Relaxed structures: NiSb on InGaAs2(110)

The contact is strained to fit the semiconductor's face, in one or more orientations, and the learned potential PET-MAD chose the terminations. DFT then relaxed each cell, with the semiconductor's middle held.

A periodic cell with two interfaces (As52Ga24In28Ni36Sb40), relaxed in r2SCAN:
180
Lattice="8.3083 0 0 0 11.8402 0 -0.0264 3.3323 41.2186" pbc="T T T"
As 2.077 1.363 1.038
As 6.231 1.363 1.038
Ga 0 5.92 1.038
Ga 4.154 5.92 1.038
As 2.077 7.283 1.038
As 6.231 7.283 1.038
Ga 0 11.84 1.038
Ga 4.154 11.84 1.038
In 2.077 2.96 3.116
In 6.231 2.96 3.116
As 0 4.557 3.116
As 4.154 4.557 3.116
In 2.077 8.88 3.116
In 6.231 8.88 3.116
As 0 10.477 3.116
As 4.154 10.477 3.116
As 2.077 1.363 5.193
As 6.231 1.363 5.193
Ga 0 5.92 5.193
Ga 4.154 5.92 5.193
As 2.077 7.283 5.193
As 6.231 7.283 5.193
Ga 0 11.84 5.193
Ga 4.154 11.84 5.193
As -0.002 4.527 7.221
As 4.152 4.527 7.221
As -0.004 10.448 7.222
As 4.15 10.448 7.222
In 2.076 2.936 7.304
In 6.23 2.936 7.304
In 2.072 8.857 7.303
In 6.226 8.857 7.303
Ga 4.134 5.891 9.261
Ga 8.288 5.891 9.261
Ga 0.012 11.81 9.263
Ga 4.166 11.81 9.263
As 2.091 1.329 9.387
As 6.245 1.329 9.387
As 2.054 7.248 9.385
As 6.208 7.248 9.385
As 4.023 4.464 11.257
As 8.177 4.464 11.257
As 0.112 10.381 11.258
As 4.267 10.381 11.258
In 1.855 2.767 11.614
In 6.01 2.768 11.614
In 2.279 8.686 11.614
In 6.433 8.686 11.614
Sb 0.531 6.008 13.417
Sb 4.686 6.008 13.417
Sb 3.597 11.929 13.414
Sb 7.751 11.929 13.414
Ni 1.44 1.573 13.935
Ni 5.594 1.573 13.935
Ni 2.687 7.494 13.936
Ni 6.841 7.493 13.936
Sb 3.468 3.094 14.332
Sb 7.622 3.094 14.332
Sb 0.658 9.015 14.332
Sb 4.812 9.015 14.332
Ni 3.146 5.368 15.366
Ni 7.3 5.368 15.366
Ni 0.971 11.288 15.369
Ni 5.125 11.288 15.369
Sb 1.104 1.696 16.573
Sb 5.258 1.696 16.573
Sb 3.017 7.617 16.573
Sb 7.171 7.617 16.573
Ni 3.166 3.332 16.869
Ni 7.32 3.332 16.869
Sb 1.073 4.954 16.939
Sb 5.227 4.954 16.939
Ni 0.954 9.252 16.87
Ni 5.108 9.252 16.87
Sb 3.047 10.874 16.939
Sb 7.201 10.874 16.939
Ni 0.97 7.172 18.233
Ni 5.124 7.172 18.233
Ni 3.149 13.092 18.234
Ni 7.303 13.092 18.234
Sb 3.138 3.517 19.443
Sb 7.292 3.517 19.443
Sb 0.982 9.437 19.443
Sb 5.136 9.436 19.443
Ni 1.04 5.102 19.593
Ni 5.194 5.102 19.593
Ni 3.08 11.022 19.593
Ni 7.234 11.022 19.593
Sb 3.09 6.722 19.795
Sb 7.244 6.722 19.795
Sb 1.029 12.643 19.796
Sb 5.184 12.642 19.796
Ni 1.098 3.082 21.023
Ni 5.253 3.082 21.023
Ni 3.022 9.002 21.023
Ni 7.176 9.002 21.023
Sb 1.071 5.302 22.262
Sb 5.225 5.302 22.262
Ni 3.079 6.91 22.347
Ni 7.233 6.91 22.347
Sb 3.048 11.222 22.262
Sb 7.202 11.222 22.262
Ni 1.04 12.831 22.347
Ni 5.195 12.831 22.347
Sb 3.154 2.611 22.673
Sb 7.308 2.611 22.673
Sb 0.966 8.531 22.673
Sb 5.12 8.53 22.673
Ni 3.268 4.869 23.883
Ni 7.422 4.869 23.883
Ni 0.852 10.788 23.883
Ni 5.006 10.788 23.883
Sb 2.888 7.194 24.865
Sb 7.042 7.194 24.865
Sb 1.231 13.114 24.866
Sb 5.385 13.114 24.866
Ni 3.369 2.786 25.37
Ni 7.523 2.786 25.37
Ni 0.749 8.706 25.37
Ni 4.904 8.706 25.37
Sb 1.276 4.403 25.568
Sb 5.43 4.403 25.568
Sb 2.843 10.323 25.568
Sb 6.997 10.323 25.568
As 0.124 7.997 27.661
As 4.278 7.997 27.661
As 3.993 13.919 27.662
As 8.148 13.919 27.662
In 2.133 6.347 27.784
In 6.287 6.347 27.784
In 1.984 12.269 27.783
In 6.138 12.269 27.783
Ga 4.12 3.349 29.784
Ga 8.274 3.349 29.784
As 2.06 4.704 29.815
As 6.214 4.704 29.815
Ga -0.006 9.269 29.783
Ga 4.148 9.269 29.783
As 2.053 10.625 29.813
As 6.207 10.625 29.813
In 2.044 6.316 31.882
In 6.198 6.316 31.882
As 4.119 7.909 31.868
As 8.273 7.909 31.868
In 2.066 12.235 31.882
In 6.22 12.235 31.882
As -0.009 13.828 31.869
As 4.145 13.828 31.869
As 2.055 4.7 33.948
As 6.21 4.7 33.948
As 2.051 10.62 33.948
As 6.205 10.62 33.948
Ga -0.02 3.338 33.952
Ga 4.135 3.338 33.952
Ga 4.126 9.258 33.952
Ga 8.28 9.258 33.952
In 2.051 6.292 36.026
In 6.205 6.292 36.026
As 4.128 7.89 36.026
As 8.282 7.89 36.026
In 2.051 12.212 36.026
In 6.205 12.212 36.026
As 4.128 13.81 36.026
As 8.282 13.81 36.026
Ga 4.128 3.332 38.103
Ga 8.282 3.332 38.103
As 2.051 4.695 38.103
As 6.205 4.695 38.103
Ga 4.128 9.252 38.103
Ga 8.282 9.252 38.103
As 2.051 10.615 38.103
As 6.205 10.615 38.103
In 2.051 6.292 40.18
In 6.205 6.292 40.18
As -0.026 7.89 40.18
As 4.128 7.89 40.18
In 2.051 12.212 40.18
In 6.205 12.212 40.18
As -0.026 13.81 40.18
As 4.128 13.81 40.18
